Relaxed structures: Pnma Ca2SiO4(110) on P63/mmc BaAgSb(10-12)

1 cell of Ca2SiO4(110) on 1 of BaAgSb(10-12), with [001] along [1-210]; the film is strained by −4.5% and −4.5% in the plane and +4.1% along its normal. The learned potential PET-MAD placed the film on the substrate, for up to three pairs of terminations. DFT then relaxed up to 6 Å on each side of the interface, with the rest of the substrate held and the rest of the film rigid, and the same atoms of each slab alone.

The interface (16 Ag, 16 Ba, 28 Ca, 56 O, 16 Sb and 14 Si atoms), relaxed in r2SCAN+rVV10:
146
Lattice="4.8441 0 0 0 12.4575 0 0 0 60.48" pbc="T T F"
Sb 0.006 7.747 6.864
Ag 2.424 1.588 7.113
Ba 2.424 5.281 7.171
Ba 0.002 11.232 7.352
Sb 0.002 2.489 7.696
Ag 2.429 8.707 7.819
Ag 0.003 4.399 9.794
Sb 2.424 10.691 9.83
Ba 2.421 1.774 10.445
Ba 0.001 7.975 10.367
Sb 2.423 5.298 10.881
Ag 0.004 11.579 10.906
Sb 0 0.974 12.962
Ag 2.422 7.203 12.962
Ba 0 4.559 13.479
Ba 2.422 10.788 13.479
Ag 2.422 1.916 13.996
Sb 0 8.144 13.996
Sb 2.422 3.799 16.063
Ag 0 10.028 16.063
Ba 0 1.156 16.58
Ba 2.422 7.385 16.58
Ag 0 4.741 17.097
Sb 2.422 10.97 17.097
Ag 2.422 0.396 19.164
Sb 0 6.625 19.164
Ba 2.422 3.981 19.681
Ba 0 10.21 19.681
Sb 0 1.338 20.198
Ag 2.422 7.566 20.198
Ag 0 3.221 22.265
Sb 2.422 9.45 22.265
Ba 2.422 0.578 22.782
Ba 0 6.807 22.782
Sb 2.422 4.163 23.299
Ag 0 10.392 23.299
Ag 2.597 6.133 25.245
Sb 4.841 12.202 25.332
Ba 4.759 3.162 25.807
Ba 2.438 9.643 25.993
Ag 2.413 0.506 26.469
Sb 4.792 6.99 26.903
Ag 1.921 5.118 27.609
Sb 2.345 2.571 28.262
Ag 0.082 9.611 28.673
Sb 2.544 10.697 29.485
Ca 4.431 4.161 29.767
Ba 2.261 7.341 29.881
Ba 0.241 0.622 30.033
O 0.805 5.545 31.041
O 0.727 2.922 31.307
O 3.072 4.325 31.737
Si 1.463 4.27 31.893
O 2.85 7.85 32.231
Ca 4.244 6.064 32.845
Ca 4.202 9.742 32.806
Ca 4.145 2.74 33.24
O 0.927 4.421 33.43
O 0.558 7.849 33.669
Si 2.167 7.882 33.736
O 0.446 1.084 33.946
O 0.364 10.887 34.283
O 2.817 6.593 34.507
O 2.799 9.163 34.493
Si 4.658 12.313 34.829
O 3.058 12.393 34.812
O 3.355 3.397 35.203
Ca 1.878 1.594 35.685
Ca 1.747 5.019 35.66
Ca 4.276 7.894 35.793
Ca 1.975 10.75 35.991
O 0.423 12.453 36.368
Si 3.937 3.38 36.743
O 0.697 3.311 36.765
O 0.834 6.51 37.091
O 0.859 9.087 37.062
O 3.28 2.099 37.491
O 3.265 4.671 37.47
Si 1.502 7.794 37.845
O 3.109 7.853 37.791
O 2.791 11.257 38.182
Ca 4.382 0.48 38.565
Ca 1.853 3.313 38.779
Ca 4.276 9.542 38.78
Ca 4.17 6.144 38.996
O 0.914 7.826 39.379
Si 2.205 11.288 39.716
O 0.598 11.231 39.77
O 0.444 1.952 40.09
O 0.427 4.525 40.07
O 2.868 0.106 40.475
O 2.849 9.992 40.496
Si 4.627 3.228 40.849
O 3.021 3.285 40.796
O 3.337 6.691 41.187
Ca 1.749 8.373 41.571
Ca 1.854 4.975 41.786
Ca 4.276 11.202 41.786
Ca 1.959 1.577 41.998
O 0.371 3.26 42.383
Si 3.925 6.722 42.721
O 0.687 6.663 42.773
O 0.842 9.845 43.096
O 0.858 12.419 43.075
O 3.28 5.426 43.501
O 3.265 7.998 43.48
O 3.109 11.18 43.802
Si 1.502 11.122 43.855
O 2.791 2.126 44.192
Ca 4.382 3.808 44.576
Ca 4.276 0.411 44.791
Ca 1.853 6.641 44.789
Ca 4.17 9.471 45.006
O 0.914 11.153 45.389
Si 2.205 2.158 45.727
O 0.598 2.101 45.78
O 0.444 5.279 46.1
O 0.427 7.852 46.08
O 2.849 0.861 46.507
O 2.868 3.433 46.485
O 3.021 6.611 46.827
Si 4.626 6.562 46.842
O 3.274 9.955 47.121
Ca 1.715 11.666 47.54
Ca 4.285 2.136 47.794
Ca 1.806 8.369 47.837
Ca 1.989 4.921 48.029
O 0.389 6.56 48.371
O 0.622 10.04 48.719
Si 3.867 10.059 48.666
O 0.917 0.817 48.975
O 0.877 3.381 49.221
O 3.267 11.451 49.24
O 3.265 8.787 49.492
Si 1.543 2.026 49.877
O 3.16 2.078 49.887
O 2.925 5.437 50.306
Ca 4.418 7.213 50.34
Ca 4.341 0.188 50.602
Ca 4.357 3.671 51.071
O 0.901 1.856 51.365
O 0.727 5.681 51.835
Si 2.348 5.679 51.806
O 2.988 7.075 52.406
O 2.997 4.553 52.825
Ca 4.403 5.996 53.615

The strained slab of Pnma Ca2SiO4(110) alone (28 Ca, 56 O and 14 Si atoms), relaxed in r2SCAN+rVV10:
98
Lattice="4.8441 0 0 0 12.4575 0 0 0 38.4" pbc="T T F"
Ca 4.146 3.936 7.372
O 0.708 5.378 8.138
O 0.723 2.858 8.555
O 2.986 4.255 9.13
Si 1.365 4.253 9.161
O 2.808 8.084 9.626
Ca 4.208 6.262 9.915
Ca 4.216 9.733 10.433
Ca 4.149 2.727 10.653
O 0.787 4.499 10.66
O 0.552 7.842 11.113
Si 2.17 7.889 11.118
O 0.459 1.161 11.495
O 2.838 6.523 11.745
O 0.484 10.957 11.713
O 2.808 9.079 12.038
O 3.102 12.331 12.252
Si 4.703 12.332 12.305
O 3.336 3.375 12.615
Ca 1.735 4.998 12.971
Ca 1.927 1.551 13.153
Ca 4.265 7.722 13.213
Ca 1.994 10.705 13.45
O 0.447 12.427 13.853
Si 3.944 3.372 14.147
O 0.705 3.308 14.156
O 0.887 6.465 14.516
O 0.832 9.04 14.464
O 3.291 2.086 14.905
O 3.277 4.659 14.884
O 3.121 7.841 15.206
Si 1.514 7.782 15.259
O 2.803 11.244 15.596
Ca 4.394 0.468 15.98
Ca 1.865 3.301 16.194
Ca 4.288 9.529 16.195
Ca 4.181 6.131 16.41
O 0.926 7.813 16.793
Si 2.217 11.276 17.131
O 0.61 11.219 17.184
O 0.456 1.939 17.504
O 0.439 4.513 17.484
O 2.88 0.093 17.889
O 2.861 9.979 17.911
O 3.033 3.272 18.21
Si 4.639 3.216 18.264
O 3.349 6.678 18.602
Ca 1.761 8.36 18.986
Ca 1.866 4.962 19.2
Ca 4.288 11.19 19.201
Ca 1.971 1.565 19.412
O 0.383 3.247 19.798
Si 3.937 6.71 20.136
O 0.699 6.651 20.188
O 0.854 9.832 20.511
O 0.87 12.406 20.489
O 3.291 5.414 20.916
O 3.277 7.986 20.895
O 3.121 11.168 21.217
Si 1.514 11.109 21.27
O 2.803 2.114 21.607
Ca 4.394 3.795 21.99
Ca 4.288 0.399 22.205
Ca 1.865 6.628 22.204
Ca 4.181 9.459 22.421
O 0.926 11.14 22.804
Si 2.217 2.145 23.141
O 0.61 2.089 23.195
O 0.456 5.267 23.515
O 0.439 7.84 23.495
O 2.861 0.849 23.921
O 2.88 3.421 23.9
O 3.032 6.598 24.242
Si 4.638 6.55 24.256
O 3.286 9.943 24.536
Ca 1.727 11.654 24.955
Ca 4.296 2.123 25.208
Ca 1.818 8.356 25.252
Ca 2.001 4.909 25.444
O 0.401 6.548 25.785
O 0.634 10.028 26.134
Si 3.879 10.047 26.08
O 0.929 0.805 26.39
O 0.889 3.369 26.635
O 3.279 11.439 26.654
O 3.277 8.774 26.907
Si 1.555 2.014 27.291
O 3.172 2.065 27.302
O 2.937 5.424 27.72
Ca 4.429 7.2 27.755
Ca 4.353 0.175 28.017
Ca 4.369 3.658 28.486
O 0.913 1.844 28.78
O 0.739 5.669 29.249
Si 2.36 5.667 29.22
O 3 7.062 29.82
O 3.009 4.541 30.239
Ca 4.415 5.983 31.03
